Relaxed point defects in NaZnP (P63/mmc)

Each is one defect in a periodic cell, named by the atoms that it adds and removes. Nearby atoms may have rearranged, and its site needn't be the most stable one. Unless it was free, the lattice is the bulk crystal's, which may come from another functional.

One interstitial P atom (Na32P33Zn32, charge -3), relaxed in r2SCAN:
97
Lattice="2.0033 10.4096 -8.5832 2.0033 10.4096 8.5832 10.0167 -3.4699 -8.5832" pbc="T T T"
Zn 10.011 8.131 -14.941
P 12 9.273 -14.77
P 10.051 1.108 -10.731
P 7.999 4.634 -10.725
Zn 10.014 5.797 -10.729
P 10.02 8.102 -10.74
P 5.972 8.171 -10.734
Zn 8.02 9.252 -10.74
Zn 12.022 9.289 -10.743
P 12.006 11.612 -10.738
Na 8.175 -0.091 -8.618
Na 10.003 3.445 -8.571
Na 7.972 6.965 -8.578
Na 3.995 7.146 -8.619
Na 9.994 10.442 -8.626
Na 12.019 13.885 -8.609
Na 6.265 10.294 -8.493
Na 13.769 17.217 -8.497
Zn 4.005 11.575 -6.82
P 11.999 9.277 -6.706
Zn 6.016 1.188 -6.558
Zn 4.023 4.637 -6.566
P 10.01 5.794 -6.492
Zn 10.015 8.133 -6.53
Zn 12.006 11.559 -6.544
Zn 10.008 15.041 -6.457
P 8.021 2.333 -6.439
Zn 8.002 4.636 -6.427
P 6.018 5.803 -6.442
Zn 2.018 8.097 -6.353
P 8.005 9.265 -6.377
P 10.025 12.74 -6.436
P 12.015 16.203 -6.39
Zn 9.998 1.148 -6.338
Zn 5.979 8.109 -6.335
Zn 8.019 11.596 -6.317
Zn 6.03 15.043 -6.318
P 3.999 9.244 -6.179
P 6.03 12.746 -6.171
Na 4.246 -0.119 -4.406
Na 2.013 3.766 -4.387
Na 11.763 6.805 -4.383
Na 7.988 0.03 -4.281
Na 5.833 3.388 -4.282
Na 10.012 3.484 -4.274
Na 4.009 6.915 -4.263
Na 8.011 6.957 -4.28
Na 10.183 10.316 -4.259
Na 2.078 10.48 -4.296
Na 5.933 10.477 -4.29
Na 4.013 13.805 -4.3
Na 12.001 13.863 -4.299
Na 9.975 17.361 -4.298
Na 8.033 13.898 -4.242
P 5.927 1.154 -2.159
Zn 3.641 2.116 -2.152
Zn 7.949 2.306 -2.159
P 3.951 4.577 -2.151
Zn 4.024 9.257 -2.154
P 4.012 11.585 -2.153
P 8.032 11.561 -2.15
Zn 4.007 16.259 -2.151
P 7.978 4.62 -2.15
Zn 1.993 5.811 -2.148
Zn 5.962 5.751 -2.149
Zn 9.984 5.78 -2.146
P 1.995 8.118 -2.147
P 6.027 8.082 -2.149
P 10.08 8.097 -2.144
Zn 12.373 9.057 -2.148
Zn 8.056 9.241 -2.146
Zn 10.058 12.694 -2.146
Zn 6.032 12.751 -2.147
P 6.002 15.077 -2.147
Zn 7.996 16.262 -2.141
P 2.001 1.165 -0.616
Na 5.843 3.383 -0.023
Na 4.009 6.915 -0.034
Na 8.014 6.947 -0.021
Na 2.089 10.476 -0.013
Na 5.936 10.472 -0.012
Na 4.008 13.796 -0.01
Na 8.035 13.901 -0.05
Na 2.015 3.76 0.094
P 4.005 9.248 1.888
P 6.03 12.749 1.867
Zn 5.981 8.103 2.039
P 6.02 5.798 2.137
Zn 2.02 8.099 2.057
P 8.005 9.264 2.08
P 4.004 16.2 2.081
P 1.999 5.789 2.208
Zn 4 11.585 2.521
Na 3.997 7.148 4.321
P 3.999 11.576 4.9
P 2.021 8.176 6.436
Zn 4.002 9.674 6.433
